Relaxed structures from a DFT study of Ta at the Σ3 (112)[1-10] symmetric tilt grain boundary in fcc Cu

They can include metastable forms and reference structures, such as a clean host or a free molecule. Learned potentials proposed many of the starting structures, and made any amorphous part.

A slab (Cu231Ta), relaxed in r2SCAN with the first 20 atoms held:
232
Lattice="5.0567 6.1932 0 -5.0567 6.1932 0 0 0 54.39" pbc="T T F"
Cu -2.526 3.67 26.237
Cu 0.003 3.67 26.237
Cu 2.531 3.67 26.237
Cu 0.003 9.863 26.237
Cu -3.79 5.796 26.675
Cu -1.262 5.796 26.675
Cu 1.267 5.796 26.675
Cu 3.795 5.796 26.675
Cu -1.262 1.969 27.656
Cu 1.267 1.969 27.656
Cu -1.262 8.162 27.656
Cu 1.267 8.162 27.656
Cu 0.003 0.103 28.703
Cu -1.262 4.193 28.675
Cu 1.267 4.193 28.675
Cu -2.526 6.297 28.703
Cu 0.003 6.297 28.703
Cu 2.531 6.297 28.703
Cu -1.262 10.386 28.675
Cu 1.267 10.386 28.675
Cu -1.274 10.069 6.316
Cu 1.319 3.636 6.428
Cu -1.274 3.698 6.44
Cu 1.19 9.83 6.429
Cu -2.568 5.693 7.044
Cu 0.021 5.694 7.043
Cu 2.508 5.779 7.081
Cu 0.001 11.973 7.081
Ta -1.273 7.865 7.567
Cu -1.273 1.614 7.733
Cu 1.21 1.587 7.752
Cu 1.301 7.78 7.752
Cu -2.533 3.667 8.539
Cu -0.018 3.668 8.539
Cu 2.501 3.728 8.553
Cu 0.005 9.922 8.553
Cu -3.786 5.788 9.274
Cu -1.275 5.776 9.258
Cu 1.235 5.788 9.274
Cu 3.781 5.796 9.252
Cu -0.015 1.65 9.992
Cu 2.522 7.843 9.993
Cu -2.531 7.857 9.96
Cu -0.019 7.857 9.961
Cu -1.275 3.721 10.729
Cu 1.247 3.724 10.724
Cu -1.275 9.931 10.718
Cu 1.259 9.918 10.724
Cu -0.009 11.985 11.45
Cu -2.539 5.792 11.457
Cu -0.011 5.792 11.457
Cu 2.516 5.791 11.45
Cu -1.274 1.655 12.184
Cu 1.254 1.664 12.184
Cu -1.274 7.854 12.169
Cu 1.254 7.857 12.184
Cu -2.539 3.725 12.911
Cu -0.009 3.724 12.911
Cu 2.522 3.725 12.909
Cu -0.013 9.918 12.909
Cu -3.802 5.79 13.644
Cu -1.273 5.79 13.643
Cu 1.256 5.79 13.644
Cu 3.784 5.785 13.646
Cu -0.011 1.659 14.373
Cu -2.534 7.853 14.368
Cu -0.009 7.853 14.369
Cu 2.525 7.852 14.373
Cu -1.271 3.722 15.098
Cu 1.258 3.722 15.1
Cu -1.271 9.914 15.105
Cu 1.257 9.915 15.1
Cu -2.533 5.785 15.833
Cu -0.008 5.785 15.833
Cu 2.521 5.785 15.832
Cu -0.005 11.979 15.832
Cu -1.27 1.656 16.564
Cu 1.259 1.656 16.555
Cu -1.27 7.848 16.56
Cu 1.258 7.849 16.556
Cu -2.532 3.718 17.294
Cu -0.006 3.719 17.294
Cu 2.522 3.719 17.296
Cu -0.004 9.913 17.296
Cu -3.796 5.78 18.022
Cu -1.268 5.782 18.027
Cu 1.26 5.781 18.023
Cu 3.788 5.782 18.021
Cu -0.001 1.654 18.746
Cu -2.533 7.847 18.744
Cu -0.002 7.848 18.744
Cu 2.524 7.847 18.745
Cu -1.267 3.717 19.494
Cu 1.261 3.717 19.494
Cu -1.267 9.911 19.493
Cu 1.263 9.911 19.495
Cu -2.531 5.779 20.211
Cu -0.001 5.779 20.211
Cu 2.527 5.779 20.209
Cu -0.002 11.972 20.21
Cu -1.265 1.653 20.927
Cu 1.263 1.652 20.93
Cu -1.265 7.846 20.926
Cu 1.263 7.845 20.929
Cu -2.528 3.714 21.703
Cu -0.001 3.714 21.703
Cu 2.528 3.714 21.701
Cu 0 9.908 21.701
Cu -3.793 5.772 22.392
Cu -1.264 5.772 22.39
Cu 1.265 5.772 22.392
Cu 3.793 5.772 22.392
Cu 0.001 1.65 23.104
Cu -2.526 7.843 23.104
Cu 0 7.843 23.104
Cu 2.53 7.843 23.104
Cu -1.262 3.71 23.932
Cu 1.266 3.71 23.93
Cu -1.262 9.903 23.93
Cu 1.266 9.903 23.93
Cu -2.526 5.762 24.555
Cu 0.002 5.762 24.555
Cu 2.531 5.762 24.556
Cu 0.002 11.955 24.556
Cu -1.261 1.648 25.265
Cu 1.268 1.647 25.265
Cu -1.261 7.841 25.267
Cu 1.267 7.841 25.265
Cu 0.004 2.363 29.819
Cu -2.525 8.556 29.82
Cu 0.004 8.556 29.82
Cu 2.532 8.556 29.82
Cu -3.788 6.604 30.742
Cu -1.26 6.604 30.742
Cu 1.268 6.604 30.742
Cu 3.797 6.604 30.742
Cu -2.523 4.52 31.044
Cu 0.005 4.52 31.044
Cu 2.534 4.52 31.044
Cu 0.005 10.713 31.044
Cu -1.259 2.549 32.007
Cu 1.269 2.549 32.007
Cu -1.259 8.742 32.007
Cu 1.269 8.743 32.007
Cu 0.004 0.493 32.82
Cu -2.525 6.686 32.82
Cu 0.004 6.686 32.82
Cu 2.532 6.686 32.82
Cu -1.261 4.622 33.361
Cu 1.267 4.622 33.361
Cu -1.261 10.816 33.361
Cu 1.267 10.816 33.361
Cu 0.003 2.585 34.195
Cu -2.526 8.778 34.195
Cu 0.003 8.778 34.195
Cu 2.531 8.778 34.195
Cu -3.791 6.706 34.951
Cu -1.262 6.706 34.952
Cu 1.266 6.706 34.951
Cu 3.794 6.706 34.951
Cu -2.528 4.645 35.605
Cu 0 4.645 35.605
Cu 2.529 4.645 35.605
Cu 0.001 10.838 35.605
Cu -1.264 2.59 36.382
Cu 1.264 2.59 36.381
Cu -1.264 8.783 36.381
Cu 1.264 8.783 36.381
Cu -0.002 0.522 37.118
Cu -2.53 6.715 37.118
Cu -0.001 6.715 37.118
Cu 2.527 6.715 37.118
Cu -3.795 4.654 37.818
Cu -1.267 4.654 37.818
Cu 1.262 4.654 37.818
Cu 3.79 4.654 37.818
Cu -0.002 2.593 38.568
Cu -2.531 8.786 38.568
Cu -0.002 8.786 38.567
Cu 2.526 8.786 38.568
Cu -3.796 6.721 39.3
Cu -1.267 6.721 39.3
Cu 1.261 6.721 39.3
Cu 3.789 6.721 39.3
Cu -2.533 4.659 40.018
Cu -0.005 4.659 40.018
Cu 2.524 4.659 40.018
Cu -0.005 10.852 40.018
Cu -1.27 2.598 40.754
Cu 1.259 2.598 40.754
Cu -1.27 8.791 40.754
Cu 1.259 8.791 40.754
Cu -0.006 0.532 41.485
Cu -2.535 6.725 41.485
Cu -0.006 6.725 41.485
Cu 2.522 6.725 41.485
Cu -3.799 4.662 42.215
Cu -1.271 4.662 42.215
Cu 1.258 4.662 42.215
Cu 3.786 4.662 42.215
Cu -0.007 2.6 42.943
Cu -2.535 8.793 42.943
Cu -0.007 8.793 42.943
Cu 2.522 8.793 42.943
Cu -3.801 6.729 43.673
Cu -1.272 6.729 43.673
Cu 1.256 6.729 43.673
Cu 3.784 6.729 43.673
Cu -2.538 4.66 44.41
Cu -0.009 4.66 44.41
Cu 2.519 4.66 44.41
Cu -0.009 10.853 44.41
Cu -1.274 2.604 45.129
Cu 1.254 2.604 45.129
Cu -1.274 8.797 45.129
Cu 1.254 8.797 45.129
Cu -0.01 0.503 45.842
Cu -2.539 6.697 45.842
Cu -0.01 6.697 45.842
Cu 2.518 6.697 45.842
Cu -1.275 4.645 46.642
Cu 1.254 4.646 46.642
Cu 3.782 4.645 46.642
Cu 1.254 10.839 46.642
Cu -0.01 2.602 47.296
Cu -2.538 8.795 47.296
Cu -0.01 8.795 47.296
Cu 2.519 8.795 47.296
Cu -3.802 6.769 47.925
Cu -1.274 6.769 47.925
Cu 1.255 6.769 47.925
Cu 3.783 6.769 47.925

A slab (Cu231Ta), relaxed in r2SCAN with the first 20 atoms held:
232
Lattice="5.0567 6.1932 0 -5.0567 6.1932 0 0 0 54.39" pbc="T T F"
Cu -2.526 3.67 26.237
Cu 0.003 3.67 26.237
Cu 2.531 3.67 26.237
Cu 0.003 9.863 26.237
Cu -3.79 5.796 26.675
Cu -1.262 5.796 26.675
Cu 1.267 5.796 26.675
Cu 3.795 5.796 26.675
Cu -1.262 1.969 27.656
Cu 1.267 1.969 27.656
Cu -1.262 8.162 27.656
Cu 1.267 8.162 27.656
Cu 0.003 0.103 28.703
Cu -1.262 4.193 28.675
Cu 1.267 4.193 28.675
Cu -2.526 6.297 28.703
Cu 0.003 6.297 28.703
Cu 2.531 6.297 28.703
Cu -1.262 10.386 28.675
Cu 1.267 10.386 28.675
Cu -1.277 3.774 6.472
Cu 1.251 3.774 6.472
Cu -1.277 9.967 6.472
Cu 1.251 9.967 6.472
Cu -2.542 5.801 7.1
Cu -0.013 5.801 7.1
Cu 2.515 5.801 7.1
Cu -0.013 11.994 7.1
Cu -1.278 1.651 7.755
Cu 1.25 1.651 7.755
Cu -1.278 7.844 7.755
Cu 1.25 7.844 7.755
Cu -2.542 3.703 8.555
Cu -0.014 3.703 8.555
Cu 2.515 3.703 8.555
Cu -0.014 9.896 8.555
Cu -3.806 5.803 9.267
Cu -1.278 5.803 9.267
Cu 1.251 5.803 9.267
Cu 3.779 5.803 9.267
Cu -0.013 1.667 9.986
Cu -2.541 7.86 9.986
Cu -0.013 7.86 9.986
Cu 2.516 7.86 9.986
Cu -1.276 3.736 10.725
Cu 1.253 3.736 10.725
Cu -1.276 9.929 10.725
Cu 1.253 9.929 10.725
Cu -2.539 5.8 11.454
Cu -0.01 5.8 11.454
Cu 2.518 5.8 11.454
Cu -0.01 11.993 11.454
Cu -1.274 1.669 12.179
Cu 1.254 1.669 12.179
Cu -1.274 7.863 12.179
Cu 1.254 7.863 12.179
Cu -2.538 3.733 12.913
Cu -0.01 3.733 12.913
Cu 2.519 3.733 12.913
Cu -0.01 9.926 12.913
Cu -3.802 5.798 13.645
Cu -1.273 5.798 13.645
Cu 1.255 5.798 13.645
Cu 3.784 5.798 13.645
Cu -0.008 1.667 14.372
Cu -2.536 7.86 14.372
Cu -0.008 7.86 14.372
Cu 2.521 7.86 14.372
Cu -1.271 3.73 15.103
Cu 1.257 3.73 15.103
Cu -1.271 9.923 15.103
Cu 1.257 9.923 15.103
Cu -2.534 5.793 15.834
Cu -0.006 5.793 15.834
Cu 2.522 5.793 15.834
Cu -0.006 11.986 15.834
Cu -1.27 1.663 16.56
Cu 1.259 1.663 16.561
Cu -1.27 7.857 16.561
Cu 1.259 7.857 16.56
Cu -2.534 3.726 17.297
Cu -0.005 3.726 17.297
Cu 2.523 3.726 17.297
Cu -0.005 9.919 17.297
Cu -3.797 5.788 18.023
Cu -1.268 5.788 18.023
Cu 1.26 5.788 18.023
Cu 3.788 5.788 18.023
Cu -0.003 1.66 18.746
Cu -2.531 7.853 18.746
Cu -0.003 7.853 18.746
Cu 2.526 7.853 18.746
Cu -1.266 3.722 19.495
Cu 1.262 3.723 19.495
Cu -1.267 9.916 19.495
Cu 1.262 9.916 19.495
Cu -2.53 5.783 20.211
Cu -0.002 5.783 20.211
Cu 2.527 5.783 20.211
Cu -0.002 11.977 20.211
Cu -1.265 1.656 20.929
Cu 1.263 1.656 20.929
Cu -1.265 7.849 20.929
Cu 1.263 7.849 20.929
Cu -2.529 3.717 21.702
Cu -0.001 3.717 21.702
Cu 2.528 3.717 21.702
Cu -0.001 9.91 21.702
Cu -3.792 5.775 22.392
Cu -1.264 5.774 22.392
Cu 1.265 5.775 22.392
Cu 3.793 5.775 22.392
Cu 0.001 1.652 23.105
Cu -2.527 7.846 23.105
Cu 0.001 7.846 23.105
Cu 2.53 7.846 23.105
Cu -1.263 3.711 23.931
Cu 1.266 3.711 23.931
Cu -1.263 9.905 23.931
Cu 1.266 9.905 23.931
Cu -2.526 5.763 24.555
Cu 0.002 5.763 24.556
Cu 2.531 5.763 24.555
Cu 0.002 11.956 24.556
Cu -1.261 1.648 25.266
Cu 1.268 1.648 25.266
Cu -1.261 7.841 25.266
Cu 1.268 7.842 25.266
Cu 0.004 2.363 29.82
Cu -2.525 8.556 29.819
Cu 0.004 8.556 29.82
Cu 2.532 8.556 29.82
Cu -3.789 6.603 30.742
Cu -1.26 6.604 30.742
Cu 1.268 6.604 30.741
Cu 3.797 6.604 30.741
Cu -2.523 4.52 31.043
Cu 0.005 4.52 31.045
Cu 2.533 4.52 31.045
Cu 0.005 10.713 31.045
Cu -1.259 2.548 32.006
Cu 1.269 2.548 32.006
Cu -1.26 8.742 32.006
Cu 1.269 8.741 32.006
Cu 0.004 0.491 32.82
Cu -2.525 6.685 32.82
Cu 0.004 6.685 32.819
Cu 2.532 6.684 32.819
Cu -1.262 4.621 33.36
Cu 1.267 4.621 33.361
Cu -1.261 10.815 33.361
Cu 1.268 10.814 33.36
Cu 0.003 2.583 34.193
Cu -2.526 8.777 34.196
Cu 0.002 8.776 34.193
Cu 2.531 8.776 34.195
Cu -3.791 6.704 34.952
Cu -1.262 6.704 34.952
Cu 1.266 6.704 34.951
Cu 3.793 6.705 34.951
Cu -2.528 4.643 35.605
Cu 0 4.643 35.604
Cu 2.529 4.643 35.605
Cu 0 10.837 35.604
Cu -1.263 2.587 36.379
Cu 1.263 2.588 36.381
Cu -1.264 8.782 36.381
Cu 1.263 8.781 36.378
Cu -0.002 0.518 37.118
Cu -2.53 6.713 37.118
Cu -0.001 6.711 37.118
Cu 2.527 6.713 37.12
Cu -3.795 4.652 37.818
Cu -1.267 4.652 37.818
Cu 1.261 4.652 37.817
Cu 3.79 4.653 37.818
Cu -0.003 2.59 38.567
Cu -2.531 8.783 38.566
Cu -0.002 8.784 38.566
Cu 2.526 8.785 38.56
Cu -3.796 6.719 39.3
Cu -1.268 6.718 39.3
Cu 1.26 6.719 39.302
Cu 3.79 6.719 39.302
Cu -2.533 4.658 40.019
Cu -0.004 4.656 40.019
Cu 2.524 4.654 40.017
Cu -0.005 10.85 40.019
Cu -1.273 2.596 40.749
Cu 1.263 8.789 40.749
Cu 1.258 2.597 40.753
Cu -1.268 8.79 40.752
Cu -0.008 0.529 41.487
Cu -2.535 6.726 41.485
Cu -0.005 6.723 41.487
Cu 2.522 6.719 41.484
Cu -3.799 4.66 42.213
Cu -1.272 4.66 42.213
Cu 1.26 4.661 42.219
Cu 3.783 4.661 42.219
Cu -0.011 2.6 42.934
Cu -2.536 8.791 42.938
Cu -0.003 8.793 42.935
Cu 2.521 8.781 42.937
Cu -3.802 6.723 43.669
Cu -1.271 6.723 43.668
Cu 1.255 6.725 43.679
Cu 3.786 6.726 43.679
Cu -2.537 4.651 44.395
Cu -0.012 4.659 44.41
Cu 2.52 4.666 44.425
Cu -0.005 10.852 44.41
Cu -1.278 2.597 45.132
Cu 1.256 2.604 45.133
Cu -1.274 8.798 45.132
Cu 1.261 8.79 45.132
Cu 0.006 0.526 45.845
Cu -0.025 6.72 45.845
Cu -2.537 6.686 45.857
Cu 2.519 6.701 45.852
Cu -1.288 4.629 46.627
Cu 1.269 10.822 46.627
Cu 1.213 4.678 46.664
Cu -1.231 10.871 46.662
Cu 2.52 8.789 47.324
Cu -0.051 2.6 47.362
Ta -2.536 8.794 47.405
Cu 0.035 8.794 47.363
Cu -3.841 6.683 48.005
Cu -1.232 6.684 48.005
Cu 1.267 6.76 47.953
Cu 3.773 6.759 47.952
